Relaxed point defects in MgO (Fm-3m)

Each is one defect in a periodic cell, named by the atoms that it adds and removes. Nearby atoms may have rearranged, and its site needn't be the most stable one. Unless it was free, the lattice is the bulk crystal's, which may come from another functional.

One Mg vacancy (Mg38O39), loosely relaxed in r2SCAN:
77
Lattice="-6.3065 4.2043 6.3065 -6.3065 -6.3065 4.2043 6.3065 4.2043 6.3065" pbc="T T T"
O -2.102 -2.067 2.066
Mg -2.004 0.042 2.139
O 0.009 -0.005 2.309
Mg -4.091 -4.297 4.203
O -4.269 -2.164 4.187
Mg -2.099 -2.092 4.191
Mg -4.201 0.032 4.21
O -2.133 0 4.225
O -4.215 2.107 4.212
Mg -2.127 2.121 4.231
O 0.005 2.126 4.241
Mg 2.112 2.108 4.219
Mg 0.007 0.008 4.259
Mg -6.347 -4.31 6.343
O -4.238 -4.205 6.274
O -6.311 -2.165 6.25
Mg -4.203 -2.128 6.292
O -2.127 -2.108 6.275
Mg -6.291 -0.023 6.314
O -4.217 -0.04 6.296
Mg -2.137 0.009 6.3
O 0.003 0.023 6.3
O -6.31 1.956 6.314
O -2.098 2.092 6.312
Mg -0.02 2.085 6.325
Mg -4.277 2.177 6.31
O 2.163 2.158 6.327
Mg -2.088 4.187 6.308
O -0.033 4.188 6.324
Mg -6.301 2.182 8.35
O -8.399 -2.096 8.402
Mg -6.325 -2.123 8.399
Mg -2.004 -2.06 8.373
Mg -0.044 -0.104 8.38
Mg -8.393 -0.017 8.41
O -6.305 -0.042 8.411
Mg -4.225 0.007 8.374
O -2.14 0.029 8.387
O -4.21 2.105 8.417
Mg -2.125 2.121 8.38
Mg 2.108 2.099 8.412
Mg -4.276 4.209 8.351
O -2.095 4.219 8.432
Mg -0.02 4.237 8.422
O 2.14 4.209 8.364
O -4.166 -2.104 8.458
O -0.005 2.062 8.455
O -10.371 -2.093 10.513
Mg -4.362 -2.089 10.515
O -1.55 -1.674 10.513
O -0.434 -0.558 10.513
O -8.377 0.021 10.497
Mg -6.32 0.022 10.495
O -4.234 -0.017 10.504
Mg -2.272 0.164 10.51
O -6.314 2.093 10.512
O -2.092 2.129 10.504
Mg -4.247 2.156 10.497
Mg -0.02 2.253 10.502
O -4.18 4.231 10.544
Mg -2.118 4.23 10.505
O 0.004 4.231 10.494
O -2.101 6.357 10.556
Mg 0.005 6.39 10.579
Mg -8.393 0.004 12.617
O -6.308 -0.019 12.589
Mg -4.226 0.018 12.642
O -2.137 0.025 12.64
Mg -6.298 2.084 12.561
O -4.192 2.104 12.579
Mg -2.125 2.097 12.64
Mg -4.203 4.188 12.63
O -2.11 4.168 12.623
Mg -2.004 6.2 12.621
O -6.299 2.095 14.512
Mg -4.278 2.099 14.776
O -4.24 4.206 14.752
